Relaxed surfaces of Sm3ThAs4 (Cmmm)

Miller indices refer to the conventional cell with roughly a = 8.4 Å, b = 11.9 Å, c = 4.2 Å. A slab's termination, or an adsorbate's site, needn't be the most stable one. Unless it was free, the lattice is the bulk crystal's, which may come from another functional.

A (201) slab (16 As, 12 Sm and 4 Th atoms), relaxed in r2SCAN+rVV10:
32
Lattice="8.3974 0 0 0.0041 8.3974 0 0 0 24.5402" pbc="T T F"
As 6.311 2.098 7.746
As 2.101 6.31 7.746
As 2.1 2.099 7.75
As 6.312 6.309 7.76
Th 0.015 0.015 7.91
Sm 4.196 4.194 7.93
Sm 4.194 0.015 7.953
Sm 0.017 4.194 7.953
As 0.01 0.01 10.785
As 4.199 0.006 10.803
Sm 2.105 2.104 10.794
Sm 6.301 2.104 10.784
As 0.008 4.199 10.803
As 4.197 4.195 10.781
Sm 2.107 6.3 10.784
Th 6.302 6.298 10.782
As 6.302 2.097 13.737
As 2.1 6.301 13.737
Sm 8.4 8.396 13.746
As 2.094 2.093 13.756
Th 4.204 4.202 13.758
Sm 8.399 4.2 13.756
As 6.308 6.305 13.759
Sm 4.205 8.396 13.756
Th 2.088 2.087 16.63
Sm 6.307 2.087 16.587
Sm 2.091 6.306 16.587
Sm 6.309 6.306 16.61
As 0.003 0.003 16.79
As 4.19 0.005 16.794
As 0.007 4.19 16.794
As 4.193 4.191 16.78

A (010) slab (12 As, 9 Sm and 3 Th atoms), relaxed in r2SCAN+rVV10 with the first 8 atoms held:
24
Lattice="4.203 0 0 0 8.3931 0 0 0 30.4612" pbc="T T F"
Th 0 0 13.746
As 2.101 2.106 13.746
Sm 0 4.197 13.746
As 2.101 6.287 13.746
As 0 0 16.715
Sm 2.101 2.098 16.715
As 0 4.197 16.714
Sm 2.101 6.295 16.715
As 2.101 2.106 7.736
As 2.101 6.287 7.736
Sm 0 0 7.944
Th 0 4.197 7.931
As 0 0 10.773
Sm 2.101 2.094 10.799
As 0 4.197 10.773
Sm 2.101 6.299 10.799
Sm 0 0 19.674
As 2.101 2.088 19.683
Th 0 4.197 19.677
As 2.101 6.305 19.683
Sm 2.101 2.075 22.554
Sm 2.101 6.318 22.554
As 0 0 22.693
As 0 4.197 22.672

A (221) slab (16 As, 12 Sm and 4 Th atoms), relaxed in r2SCAN+rVV10 with the first 16 atoms held:
32
Lattice="7.2699 0 0 2.4251 10.8458 0 0 0 24.9207" pbc="T T F"
Sm 3.635 1.629 10.466
As 2.424 4.34 10.466
Sm 8.482 7.052 10.466
As 7.271 9.763 10.466
As 1.207 0.55 11.789
Sm 7.27 3.257 11.794
As 6.063 5.965 11.799
Th 4.848 8.68 11.794
As 4.846 2.175 13.122
Sm 3.635 4.886 13.122
As 2.424 7.598 13.122
Sm 8.482 10.309 13.122
Th 2.422 1.092 14.45
As 1.207 3.808 14.445
Sm 7.27 6.515 14.45
As 6.063 9.222 14.455
As 2.342 1.049 7.811
As 7.183 6.469 7.796
Sm 1.104 3.711 8.03
Sm 5.941 9.206 8.011
As 6.034 2.706 9.122
As 3.62 8.124 9.109
Th 4.929 5.443 9.231
Sm 0.073 0.05 9.253
Sm 5.986 2.681 15.637
Sm 3.55 8.11 15.646
As 0.018 0.015 15.805
As 4.864 5.438 15.814
Th 2.536 4.422 16.915
Sm 7.406 9.808 16.892
As 3.686 1.704 17.116
As 8.568 7.058 17.135

A (311) slab (20 As, 15 Sm and 5 Th atoms), relaxed in r2SCAN+rVV10 with the first 14 atoms held:
40
Lattice="8.3974 0 0 -2.1078 10.9119 0 0 0 27.0468" pbc="T T F"
As 2.094 7.681 11.816
As 6.288 7.683 11.809
Sm -0.009 5.663 12.381
Sm 4.19 5.663 12.381
As 6.287 3.645 12.946
As 2.092 3.643 12.952
Th -0.006 1.623 13.523
Sm 4.192 1.623 13.523
As -0.01 10.512 14.101
As 4.185 10.514 14.095
Sm 2.087 8.494 14.666
Sm 6.285 8.494 14.666
As -0.012 6.474 15.237
As 4.183 6.476 15.231
Sm 6.247 10.495 7.986
As 4.219 8.745 8.349
As -0.072 8.768 8.36
Th 2.082 6.88 9.041
Sm 6.278 6.787 9.125
As 0.012 4.798 9.435
As 4.161 4.817 9.462
Sm 2.123 2.898 10.229
Sm 6.245 2.89 10.218
As -0.024 0.827 10.542
As 4.184 0.858 10.643
Th 0.018 9.736 11.197
Sm 4.153 9.724 11.209
Sm 2.052 4.436 15.835
Th 6.326 4.427 15.849
As -0.018 2.387 16.411
As 4.179 2.417 16.5
Sm 2.06 0.343 16.824
Sm 6.309 0.348 16.813
As 6.293 9.344 17.599
As 2.057 9.367 17.616
Sm -0.013 7.277 17.972
Th 4.156 7.369 17.955
As 2.121 5.384 18.7
As 6.21 5.371 18.689
Sm 4.144 3.628 19.056
